Relaxed structures from a DFT study of (2,4-dimethylpentadienyl)(ethylcyclopentadienyl)ruthenium adsorbed on bare Cu2O(111)

They can include metastable forms and reference structures, such as a clean host or a free molecule. Learned potentials proposed many of the starting structures, and made any amorphous part.

A slab (C14Cu64H20O32Ru), relaxed in r2SCAN+rVV10 with the first 48 atoms held:
131
Lattice="11.9648 0 0 -5.9824 10.3618 0 0 0 33" pbc="T T F"
O 3.5 1.739 5
O 9.482 1.739 5
O 0.509 6.92 5
O 6.491 6.92 5
Cu -1.04 2.603 5.627
Cu 4.942 2.603 5.627
Cu -4.031 7.784 5.627
Cu 1.951 7.784 5.627
Cu 3.378 0.077 5.687
Cu 9.361 0.077 5.687
Cu 2.124 2.662 5.716
Cu 8.107 2.662 5.716
Cu 0.387 5.258 5.687
Cu 6.369 5.258 5.687
Cu -0.867 7.843 5.716
Cu 5.116 7.843 5.716
O 0.505 3.472 6.111
O 6.487 3.472 6.111
O -2.486 8.653 6.111
O 3.496 8.653 6.111
Cu -2.011 4.684 6.224
Cu 3.971 4.684 6.224
Cu -5.002 9.865 6.224
Cu 0.98 9.865 6.224
O -0.15 0.395 7.472
O 5.833 0.395 7.472
O -3.141 5.576 7.472
O 2.841 5.576 7.472
Cu 0.05 3.676 7.914
Cu 6.032 3.676 7.914
Cu -2.941 8.857 7.914
Cu 3.041 8.857 7.914
Cu 1.334 1.229 8.211
Cu 4.325 1.218 8.158
Cu 7.316 1.229 8.211
Cu 10.307 1.218 8.158
Cu -1.658 6.41 8.211
Cu 1.334 6.399 8.158
Cu 4.325 6.41 8.211
Cu 7.316 6.399 8.158
Cu 2.772 3.872 8.253
Cu 8.754 3.872 8.253
Cu -0.219 9.053 8.253
Cu 5.763 9.053 8.253
O 2.842 2.11 8.836
O 8.824 2.11 8.836
O -0.149 7.291 8.836
O 5.833 7.291 8.836
O 5.723 3.912 9.743
O -3.346 8.95 9.734
O 2.825 9.158 9.746
O -0.193 3.535 9.76
Cu 1.225 4.631 10.27
Cu 7.326 4.681 10.288
Cu -1.818 9.88 10.254
Cu 1.278 10.001 10.344
Cu 5.699 2.186 10.414
Cu -1.643 4.463 10.444
Cu 4.214 4.795 10.361
Cu -3.189 7.207 10.359
Cu 2.747 7.409 10.373
Cu -0.187 1.857 10.607
Cu 2.846 1.873 10.645
Cu -0.195 6.981 10.641
Cu -4.793 9.762 10.596
Cu 8.665 2.111 10.666
Cu 5.611 7.297 10.66
Cu 4.314 9.874 10.652
O 5.667 0.418 10.925
O 2.665 5.646 10.927
O -3.085 5.47 11.002
O 11.786 0.23 11.542
Cu 2.532 4.525 12.449
Cu -0.505 9.61 12.395
O 2.954 1.533 12.453
O 8.469 2.186 12.503
O -0.185 6.622 12.457
O 5.406 7.302 12.502
Cu 7.822 5.498 12.575
Cu 8.278 0.352 12.746
Cu 10.201 2.826 12.724
Cu 3.783 8.162 12.713
Cu 7.148 7.875 12.817
Cu -3.063 10.049 12.768
Cu 1.375 2.436 12.865
Cu 4.228 2.806 12.865
Cu 6.963 3.158 12.908
Cu -0.003 4.843 12.861
Cu -1.719 7.549 12.863
Cu 1.086 7.872 12.865
Cu 5.439 5.525 12.972
Cu 0.423 0.06 13.449
O 2.334 9.025 13.399
O -0.148 3.172 13.503
O -3.197 8.367 13.462
O 5.465 3.858 13.64
H 10.441 1.001 14.148
H 4.471 9.556 14.363
H 2.929 1.357 14.613
C 10.767 0.159 14.768
H 5.164 0.299 14.942
H 5.668 8.175 14.887
H -2.429 8.852 15.513
C 2.489 1.229 15.587
H 1.074 2.966 15.724
C 6.305 8.332 15.747
H 0.012 9.328 15.739
H 7.158 7.659 15.78
C -0.73 10.115 15.889
H 10.157 2.481 15.955
Ru 0.651 0.109 16.144
C 10.477 0.377 16.152
C 1.54 2.114 16.2
C -2.082 9.526 16.301
H 8.713 1.559 16.362
C 2.873 0.229 16.527
H 5.633 0.455 16.635
C 9.787 1.648 16.557
C 5.746 8.69 17.005
C 4.832 9.778 17.148
H -1.973 8.935 17.216
C 1.336 1.656 17.53
H 9.928 1.881 17.613
C 2.143 0.49 17.723
H 7.279 7.715 18.146
H 4.584 10.051 18.171
H 0.677 2.098 18.262
C 6.237 8.017 18.258
H 5.654 7.108 18.43
H -3.781 10.262 18.627
H 6.144 8.654 19.139

A slab (C14Cu64H20O32Ru), relaxed in r2SCAN+rVV10 with the first 48 atoms held:
131
Lattice="11.9648 0 0 -5.9824 10.3618 0 0 0 33" pbc="T T F"
O 3.5 1.739 5
O 9.482 1.739 5
O 0.509 6.92 5
O 6.491 6.92 5
Cu -1.04 2.603 5.627
Cu 4.942 2.603 5.627
Cu -4.031 7.784 5.627
Cu 1.951 7.784 5.627
Cu 3.378 0.077 5.687
Cu 9.361 0.077 5.687
Cu 2.124 2.662 5.716
Cu 8.107 2.662 5.716
Cu 0.387 5.258 5.687
Cu 6.369 5.258 5.687
Cu -0.867 7.843 5.716
Cu 5.116 7.843 5.716
O 0.505 3.472 6.111
O 6.487 3.472 6.111
O -2.486 8.653 6.111
O 3.496 8.653 6.111
Cu -2.011 4.684 6.224
Cu 3.971 4.684 6.224
Cu -5.002 9.865 6.224
Cu 0.98 9.865 6.224
O -0.15 0.395 7.472
O 5.833 0.395 7.472
O -3.141 5.576 7.472
O 2.841 5.576 7.472
Cu 0.05 3.676 7.914
Cu 6.032 3.676 7.914
Cu -2.941 8.857 7.914
Cu 3.041 8.857 7.914
Cu 1.334 1.229 8.211
Cu 4.325 1.218 8.158
Cu 7.316 1.229 8.211
Cu 10.307 1.218 8.158
Cu -1.658 6.41 8.211
Cu 1.334 6.399 8.158
Cu 4.325 6.41 8.211
Cu 7.316 6.399 8.158
Cu 2.772 3.872 8.253
Cu 8.754 3.872 8.253
Cu -0.219 9.053 8.253
Cu 5.763 9.053 8.253
O 2.842 2.11 8.836
O 8.824 2.11 8.836
O -0.149 7.291 8.836
O 5.833 7.291 8.836
O -0.265 3.911 9.738
O 2.717 8.931 9.743
O -3.274 9.126 9.723
O 5.786 3.641 9.755
Cu 1.33 4.686 10.303
Cu 7.222 4.688 10.299
Cu 4.212 9.902 10.277
Cu -0.294 2.201 10.439
Cu -1.763 4.801 10.363
Cu 2.815 7.198 10.393
Cu -3.275 7.402 10.405
Cu -4.765 10.01 10.386
Cu 5.783 1.933 10.499
Cu 4.322 4.524 10.459
Cu 1.236 9.752 10.488
Cu -1.751 9.858 10.504
Cu 8.8 1.847 10.655
Cu 2.676 2.15 10.664
Cu 5.774 7.043 10.659
Cu -0.361 7.25 10.66
O 11.644 0.463 11.031
O 8.675 5.653 10.983
O 2.864 5.474 11.057
O 5.763 0.232 11.264
O 8.861 1.483 12.477
O 2.494 2.251 12.501
Cu 8.546 4.486 12.461
O 5.781 6.751 12.493
O -0.581 7.228 12.497
Cu 5.353 9.661 12.489
Cu 1.795 5.472 12.62
Cu -2.134 8.209 12.699
Cu 2.395 0.427 12.762
Cu 4.23 2.817 12.766
Cu 5.965 4.952 12.84
Cu 7.325 2.437 12.855
Cu 10.145 2.718 12.947
Cu 0.946 3.146 12.941
Cu 1.12 7.833 12.915
Cu 7.084 7.995 12.86
Cu 2.839 10.038 12.884
Cu -0.595 5.452 12.988
Cu 4.212 7.6 12.957
Cu 5.891 0.019 13.121
O -3.566 9.096 13.386
O 5.843 3.266 13.463
O 2.712 8.369 13.582
O -0.576 3.789 13.679
H -1.876 9.858 14.722
H 5.829 1.641 14.977
C -0.832 9.82 15.014
C 6.069 0.6 15.158
H 9.202 0.731 15.299
H 7.865 2.841 15.315
H -0.574 7.665 15.632
C -0.186 8.671 15.618
C 7.252 0.124 15.834
H 2.61 1.33 15.936
C 8.486 0.917 16.116
C 1.087 9.102 16.095
C 8.254 2.416 16.245
H 9.186 2.935 16.474
H 3.575 2.68 16.559
H 1.818 8.467 16.572
C 2.943 1.837 16.846
H -3.313 9.537 16.926
H 8.963 0.521 17.017
H 7.528 2.633 17.031
Ru -0.569 10.168 17.14
H 2.049 2.232 17.338
C -2.626 9.84 17.713
C 3.656 0.872 17.756
H 4.967 2.423 18.442
C 4.754 1.36 18.531
H -2.715 9.254 18.616
C 5.773 0.567 19.136
H 7.13 2.258 19.219
C -0.294 9.498 19.155
H 7.903 0.671 19.376
H 0.639 8.996 19.4
C 7.016 1.254 19.628
H -1.161 8.989 19.552
H 6.985 1.334 20.719

A slab (C14Cu64H20O32Ru), relaxed in r2SCAN+rVV10 with the first 48 atoms held:
131
Lattice="11.9648 0 0 -5.9824 10.3618 0 0 0 33" pbc="T T F"
O 3.5 1.739 5
O 9.482 1.739 5
O 0.509 6.92 5
O 6.491 6.92 5
Cu -1.04 2.603 5.627
Cu 4.942 2.603 5.627
Cu -4.031 7.784 5.627
Cu 1.951 7.784 5.627
Cu 3.378 0.077 5.687
Cu 9.361 0.077 5.687
Cu 2.124 2.662 5.716
Cu 8.107 2.662 5.716
Cu 0.387 5.258 5.687
Cu 6.369 5.258 5.687
Cu -0.867 7.843 5.716
Cu 5.116 7.843 5.716
O 0.505 3.472 6.111
O 6.487 3.472 6.111
O -2.486 8.653 6.111
O 3.496 8.653 6.111
Cu -2.011 4.684 6.224
Cu 3.971 4.684 6.224
Cu -5.002 9.865 6.224
Cu 0.98 9.865 6.224
O -0.15 0.395 7.472
O 5.833 0.395 7.472
O -3.141 5.576 7.472
O 2.841 5.576 7.472
Cu 0.05 3.676 7.914
Cu 6.032 3.676 7.914
Cu -2.941 8.857 7.914
Cu 3.041 8.857 7.914
Cu 1.334 1.229 8.211
Cu 4.325 1.218 8.158
Cu 7.316 1.229 8.211
Cu 10.307 1.218 8.158
Cu -1.658 6.41 8.211
Cu 1.334 6.399 8.158
Cu 4.325 6.41 8.211
Cu 7.316 6.399 8.158
Cu 2.772 3.872 8.253
Cu 8.754 3.872 8.253
Cu -0.219 9.053 8.253
Cu 5.763 9.053 8.253
O 2.842 2.11 8.836
O 8.824 2.11 8.836
O -0.149 7.291 8.836
O 5.833 7.291 8.836
O 5.774 3.946 9.734
O 2.698 8.814 9.742
O -3.206 9.087 9.744
O -0.211 3.749 9.752
Cu -1.69 4.732 10.289
Cu -4.791 9.87 10.315
Cu 1.289 9.877 10.311
Cu -0.28 2.012 10.398
Cu 5.812 2.218 10.408
Cu 7.284 4.816 10.38
Cu -3.153 7.373 10.439
Cu 4.179 9.688 10.444
Cu -1.69 9.969 10.353
Cu 1.282 4.556 10.502
Cu 4.258 4.691 10.511
Cu 2.733 7.115 10.516
Cu 8.771 1.859 10.658
Cu 2.947 2.055 10.662
Cu -0.22 7.005 10.656
Cu 5.885 7.333 10.669
O 5.812 0.468 10.988
O -3.15 5.636 11.037
O 11.615 0.285 11.058
O 2.729 5.413 11.286
O 8.702 1.574 12.489
O 3.095 1.992 12.498
Cu 9.147 4.471 12.493
O -0.33 6.634 12.478
O 5.98 7.425 12.51
Cu -0.059 9.649 12.458
Cu 0.705 0.242 12.635
Cu 4.622 3.029 12.677
Cu 4.25 8.018 12.747
Cu 7.392 2.813 12.836
Cu 6.054 5.601 12.77
Cu 1.394 2.615 12.885
Cu -0.323 4.834 12.908
Cu 1.171 7.623 12.892
Cu -1.627 7.852 12.946
Cu -4.42 8.288 12.948
Cu 2.525 10.142 12.85
Cu 3.111 0.205 12.965
Cu 10.277 2.406 12.965
Cu 2.852 5.038 13.122
O 6.069 3.9 13.366
O 2.649 8.46 13.48
O -0.179 3.16 13.586
O -2.885 8.911 13.674
H 3.036 6.759 14.834
H 4.462 4.394 14.914
H 4.833 1.998 14.994
C 3.402 4.511 15.109
C 2.652 5.777 15.084
H 2.397 1.489 15.206
C 1.369 5.533 15.706
C 2.567 3.527 15.757
H 0.563 6.246 15.787
C 4.388 1.77 15.968
C 2.899 2.086 15.984
C 1.34 4.16 16.096
H 5.576 7.143 16.123
H 4.558 0.711 16.168
H 0.502 3.664 16.563
H 4.925 2.359 16.715
H 6.345 5.647 16.679
H 2.45 1.767 16.928
C 5.865 6.57 17.008
H 3.609 8.002 17.131
Ru 2.938 5.252 17.177
H 6.606 7.168 17.549
C 4.666 6.313 17.884
C 3.555 7.206 17.87
H 5.457 4.407 18.465
C 4.601 5.067 18.583
H 3.05 7.496 18.78
H 4.26 2.475 18.991
C 3.425 4.474 19.131
C 2.188 5.194 19.183
H 2.517 2.54 19.303
H 1.313 4.577 19.377
C 3.473 3.021 19.513
H 2.122 6.172 19.638
H 3.649 2.926 20.589

A slab (C14Cu64H20O32Ru), relaxed in r2SCAN+rVV10 with the first 48 atoms held:
131
Lattice="11.9648 0 0 -5.9824 10.3618 0 0 0 33" pbc="T T F"
O 3.5 1.739 5
O 9.482 1.739 5
O 0.509 6.92 5
O 6.491 6.92 5
Cu -1.04 2.603 5.627
Cu 4.942 2.603 5.627
Cu -4.031 7.784 5.627
Cu 1.951 7.784 5.627
Cu 3.378 0.077 5.687
Cu 9.361 0.077 5.687
Cu 2.124 2.662 5.716
Cu 8.107 2.662 5.716
Cu 0.387 5.258 5.687
Cu 6.369 5.258 5.687
Cu -0.867 7.843 5.716
Cu 5.116 7.843 5.716
O 0.505 3.472 6.111
O 6.487 3.472 6.111
O -2.486 8.653 6.111
O 3.496 8.653 6.111
Cu -2.011 4.684 6.224
Cu 3.971 4.684 6.224
Cu -5.002 9.865 6.224
Cu 0.98 9.865 6.224
O -0.15 0.395 7.472
O 5.833 0.395 7.472
O -3.141 5.576 7.472
O 2.841 5.576 7.472
Cu 0.05 3.676 7.914
Cu 6.032 3.676 7.914
Cu -2.941 8.857 7.914
Cu 3.041 8.857 7.914
Cu 1.334 1.229 8.211
Cu 4.325 1.218 8.158
Cu 7.316 1.229 8.211
Cu 10.307 1.218 8.158
Cu -1.658 6.41 8.211
Cu 1.334 6.399 8.158
Cu 4.325 6.41 8.211
Cu 7.316 6.399 8.158
Cu 2.772 3.872 8.253
Cu 8.754 3.872 8.253
Cu -0.219 9.053 8.253
Cu 5.763 9.053 8.253
O 2.842 2.11 8.836
O 8.824 2.11 8.836
O -0.149 7.291 8.836
O 5.833 7.291 8.836
O 5.731 3.709 9.747
O -0.217 3.911 9.74
O -3.258 8.87 9.743
O 2.766 9.088 9.741
Cu 4.272 4.713 10.296
Cu -4.699 9.899 10.298
Cu 5.706 1.985 10.434
Cu -0.181 2.193 10.432
Cu 1.29 4.788 10.373
Cu -3.263 7.146 10.442
Cu 2.813 7.368 10.433
Cu 1.222 9.866 10.426
Cu 4.276 9.973 10.357
Cu 7.224 4.532 10.476
Cu -1.747 4.68 10.458
Cu -1.771 9.71 10.469
Cu 2.769 1.845 10.659
Cu 8.885 2.097 10.665
Cu 5.75 6.987 10.654
Cu -0.095 7.29 10.66
O -0.187 0.449 11.016
O 2.81 5.625 11.029
O 5.662 0.274 11.145
O 8.675 5.437 11.18
Cu 5.977 9.564 12.425
O 2.665 1.493 12.483
O 8.981 2.078 12.505
Cu 3.051 4.407 12.458
O 5.634 6.589 12.474
O -0.008 7.298 12.493
Cu -1.427 3.03 12.792
Cu 0.003 5.471 12.802
Cu -1.749 7.846 12.783
Cu 1.576 8.225 12.775
Cu -3.459 10.051 12.83
Cu 6.466 0.184 12.866
Cu 9 0.267 12.866
Cu 7.262 2.611 12.886
Cu 1.352 2.719 12.878
Cu 5.554 4.799 12.911
Cu -2.644 5.368 12.948
Cu 7.158 7.527 12.914
Cu 4.342 7.838 12.878
Cu 4.21 2.367 12.98
O 0.057 3.8 13.491
O -3.33 8.375 13.49
O 3.075 8.944 13.502
O 5.702 3.141 13.623
H -2.154 5.526 14.595
H 0.455 9.825 14.557
H 0.157 7.485 14.823
H 8.177 4.652 14.85
H -1.235 9.785 15.132
H 5.663 0.953 15.238
C -2.802 4.891 15.276
C -0.256 10.229 15.327
H -2.251 3.963 15.424
H -3.571 7.408 15.446
C 0.296 7.315 15.88
H 0.533 5.09 15.982
H -3.362 9.598 15.955
C -3.344 7.044 16.445
C 0.497 6.042 16.495
C -2.932 5.684 16.556
C 0.302 9.809 16.684
H 1.316 10.213 16.79
C 0.345 8.327 16.89
C -3.401 9.475 17.039
Ru -1.343 6.901 17.311
H -4.384 9.814 17.381
C -3.188 8.044 17.451
H -2.66 10.13 17.503
H -0.293 10.275 17.475
H -1.973 4.176 17.723
C -2.486 5.132 17.796
C 0.674 6.263 17.9
C 0.572 7.661 18.134
H 0.85 5.508 18.649
H 8.883 5.233 18.693
C -2.722 7.72 18.762
H 0.64 8.143 19.098
H -3.189 6.949 19.359
H -2.405 8.577 19.353

The free adsorbate (C14H20Ru), relaxed in r2SCAN+rVV10:
35
C14H20Ru
Ru -0.424 0.233 -0.197
C 1.238 1.296 -1.13
C 1.796 0.37 -0.196
C 2.757 -0.729 -0.512
C 4.208 -0.249 -0.435
C 1.333 0.734 1.103
C 0.489 1.876 0.982
C 0.425 2.227 -0.399
H 1.424 1.303 -2.193
H 2.604 -1.557 0.187
H 2.544 -1.118 -1.51
H 4.442 0.122 0.565
H 4.384 0.565 -1.14
H 4.901 -1.059 -0.668
H 1.579 0.216 2.019
H -0.003 2.391 1.793
H -0.118 3.06 -0.82
C -0.626 -1.871 -0.662
C -1.286 -1.586 0.573
C -0.855 -2.266 1.845
C -2.264 -0.55 0.67
C -2.562 0.419 -0.336
C -3.335 1.643 0.073
C -2.017 0.304 -1.652
H 0.255 -2.502 -0.572
H -1.181 -2.045 -1.573
H 0.199 -2.541 1.79
H -1.423 -3.19 1.99
H -1.005 -1.634 2.722
H -2.634 -0.333 1.668
H -3.224 1.864 1.136
H -4.401 1.504 -0.137
H -3.004 2.511 -0.499
H -2.109 -0.608 -2.223
H -2.105 1.2 -2.262
